Relaxed surfaces of CaTi2Ir2 (I4/mmm)

Miller indices refer to the conventional cell with roughly a = 4.2 Å, c = 10.9 Å. A slab's termination, or an adsorbate's site, needn't be the most stable one. Unless it was free, the lattice is the bulk crystal's, which may come from another functional.

A (101) slab (4 Ca, 8 Ir and 8 Ti atoms), relaxed in RPBE:
20
Lattice="4.2766 0 0 0 11.8021 0 0 0 22.9918" pbc="T T F"
Ca 0 11.652 7.784
Ti 0 8.38 8.535
Ti 2.138 2.647 8.582
Ir 2.138 9.712 9.056
Ir 0 3.872 9.165
Ir 2.138 0.509 9.875
Ir 0 6.361 10.002
Ti 0 1.847 10.508
Ti 2.138 7.662 10.494
Ca 0 10.233 11.448
Ca 2.138 4.371 11.544
Ti 2.138 0.954 12.484
Ti 0 6.942 12.498
Ir 2.138 8.243 12.99
Ir 0 2.293 13.117
Ir 2.138 10.732 13.827
Ir 0 4.892 13.936
Ti 0 0.155 14.41
Ti 2.138 6.223 14.457
Ca 2.138 2.952 15.207

A (101) slab with O added as an adsorbate (8 Ca, 16 Ir, 1 O and 16 Ti atoms), relaxed in RPBE with the first 22 atoms held:
41
Lattice="8.5531 0 0 0 11.8021 0 0 0 22.9918" pbc="T T F"
Ca 0 11.652 6.534
Ca 4.277 11.652 6.534
Ti 2.138 2.647 7.332
Ti 6.415 2.647 7.332
Ti 0 8.38 7.285
Ti 4.277 8.38 7.285
Ir 2.138 9.712 7.806
Ir 6.415 9.712 7.806
Ir 0 3.872 7.915
Ir 4.277 3.872 7.915
Ir 2.138 0.509 8.625
Ir 6.415 0.509 8.625
Ir 0 6.361 8.752
Ir 4.277 6.361 8.752
Ti 2.138 7.662 9.244
Ti 6.415 7.662 9.244
Ti 0 1.847 9.258
Ti 4.277 1.847 9.258
Ca 0 10.233 10.198
Ca 4.277 10.233 10.198
Ca 2.138 4.371 10.294
Ca 6.415 4.371 10.294
Ti 2.135 0.956 11.235
Ti 6.419 0.956 11.234
Ti 0 6.906 11.249
Ti 4.277 6.963 11.256
Ir 4.277 2.36 11.702
Ir 2.121 8.232 11.752
Ir 6.432 8.231 11.753
Ir 0 2.285 11.901
Ir 4.277 4.878 12.614
Ir 2.128 10.737 12.58
Ir 6.426 10.737 12.579
Ir 0 4.832 12.69
Ti 0 0.115 13.122
Ti 2.126 6.163 13.191
Ti 6.427 6.163 13.191
Ti 4.277 0.293 13.297
Ca 2.378 2.759 14.108
Ca 6.175 2.757 14.11
O 4.275 1.48 14.672
